Relaxed structures: F-43m BP(110) on R3c ZnSnO3(11-20)

3 cells of BP(110) on 1 of ZnSnO3(11-20), with [1-1-2] along [1-10-1]; the film is strained by +3.0% and −5.0% in the plane and +1.0% along its normal. The learned potential PET-MAD placed the film on the substrate, for up to three pairs of terminations. DFT then relaxed up to 6 Å on each side of the interface, with the rest of the substrate held and the rest of the film rigid, and the same atoms of each slab alone.

The slab of R3c ZnSnO3(11-20) alone (42 O, 14 Sn and 14 Zn atoms), relaxed in r2SCAN+rVV10:
70
Lattice="5.5677 0 0 0.5841 7.6424 0 0 0 32" pbc="T T F"
O 4.341 4.895 7.021
O 0.669 2.051 7.329
O 2.628 7.431 7.397
Zn 5.416 3.661 7.9
Zn 0.094 0.101 8.033
Sn 2.918 5.562 8.146
Sn 2.407 1.664 8.222
O 2.574 3.578 8.846
O 0.969 5.89 8.829
O 4.175 0.985 9.018
O 1.394 0.929 9.834
O 5.267 3.554 9.95
O 3.762 5.887 9.957
Sn 5.325 1.674 10.733
Zn 3.111 3.845 10.742
Sn 5.669 5.471 10.666
Zn 3.412 7.621 10.792
O 5.532 7.376 11.463
O 3.457 2.053 11.566
O 1.675 4.785 11.758
O 4.456 4.784 12.329
O 0.668 2.055 12.521
O 2.763 7.38 12.613
Zn 5.567 0 13.366
Sn 2.551 1.663 13.366
Zn 5.859 3.821 13.366
Sn 2.843 5.484 13.366
O 2.471 3.559 14.118
O 0.96 5.876 14.21
O 4.164 0.963 14.403
O 1.38 0.963 14.962
O 5.254 3.559 15.247
O 3.744 5.876 15.155
Zn 2.783 0 15.999
Sn 5.335 1.663 15.999
Zn 3.075 3.821 15.999
Sn 5.627 5.484 15.999
O 3.452 2.055 16.844
O 5.546 7.38 16.752
O 1.672 4.784 17.037
O 4.456 4.784 17.596
O 0.668 2.055 17.789
O 2.763 7.38 17.881
Zn 5.567 0 18.633
Sn 2.551 1.663 18.633
Zn 5.859 3.821 18.633
Sn 2.843 5.484 18.633
O 2.471 3.559 19.386
O 0.96 5.876 19.477
O 4.179 0.969 19.68
O 1.398 0.971 20.25
O 3.752 5.875 20.425
O 5.252 3.553 20.54
Zn 3.126 3.793 21.205
Zn 2.827 0.02 21.259
Sn 5.386 1.648 21.336
Sn 5.616 5.495 21.26
O 5.572 7.372 22.047
O 3.485 2.07 22.056
O 1.694 4.764 22.155
O 4.471 4.816 22.972
O 0.683 2.07 23.171
O 2.877 7.397 23.156
Sn 2.703 5.484 23.767
Sn 2.632 1.739 23.853
Zn 0.409 3.931 23.948
Zn 5.696 7.463 24.096
O 2.366 3.611 24.593
O 0.967 5.866 24.665
O 4.043 1.055 24.983

The strained slab of F-43m BP(110) alone (42 B and 42 P atoms), relaxed in r2SCAN+rVV10:
84
Lattice="5.5677 0 0 0.5841 7.6424 0 0 0 34.56" pbc="T T F"
P 4.978 0.751 6.574
P 1.461 3.299 6.574
P 3.512 5.846 6.574
B 1.166 1.469 7.068
B 3.217 4.016 7.068
B 5.267 6.564 7.068
P 2.248 0.64 8.384
B 4.125 1.259 8.36
P 4.298 3.188 8.384
B 0.608 3.806 8.36
P 0.781 5.735 8.384
B 2.658 6.353 8.36
P 5.02 0.638 9.99
B 1.344 1.262 10.019
P 1.503 3.186 9.991
B 3.394 3.809 10.019
P 3.553 5.734 9.991
B 5.445 6.357 10.019
P 2.239 0.633 11.624
B 4.13 1.258 11.617
P 4.29 3.18 11.624
B 0.613 3.805 11.618
P 0.773 5.728 11.624
B 2.663 6.353 11.618
P 5.022 0.634 13.235
B 1.343 1.256 13.235
P 1.505 3.181 13.235
B 3.394 3.804 13.235
P 3.555 5.729 13.235
B 5.444 6.351 13.235
P 2.238 0.634 14.852
B 4.127 1.256 14.852
P 4.288 3.181 14.852
B 0.61 3.804 14.852
P 0.771 5.729 14.852
B 2.661 6.351 14.852
P 5.022 0.634 16.469
B 1.343 1.256 16.469
P 1.505 3.181 16.469
B 3.394 3.804 16.469
P 3.555 5.729 16.469
B 5.444 6.351 16.469
P 2.238 0.634 18.086
B 4.127 1.256 18.086
P 4.288 3.181 18.086
B 0.61 3.804 18.086
P 0.771 5.729 18.086
B 2.661 6.351 18.086
P 5.022 0.634 19.703
B 1.343 1.256 19.703
P 1.505 3.181 19.703
B 3.394 3.804 19.703
P 3.555 5.729 19.703
B 5.444 6.351 19.703
P 2.238 0.634 21.32
B 4.127 1.256 21.32
P 4.288 3.181 21.32
B 0.61 3.804 21.32
P 0.771 5.729 21.32
B 2.661 6.351 21.32
P 5.022 0.634 22.936
B 1.343 1.256 22.937
P 1.505 3.181 22.936
B 3.394 3.804 22.937
P 3.555 5.729 22.936
B 5.444 6.351 22.937
B 4.129 1.26 24.541
B 0.612 3.808 24.541
B 2.662 6.355 24.541
P 2.237 0.641 24.562
P 4.288 3.188 24.562
P 0.771 5.736 24.562
P 5.04 0.641 26.169
B 1.347 1.262 26.202
P 1.522 3.188 26.169
B 3.397 3.809 26.202
P 3.573 5.736 26.169
B 5.448 6.356 26.202
B 3.959 1.457 27.488
B 0.442 4.004 27.488
B 2.493 6.551 27.488
P 2.212 0.737 27.968
P 4.263 3.284 27.968
P 0.746 5.832 27.968
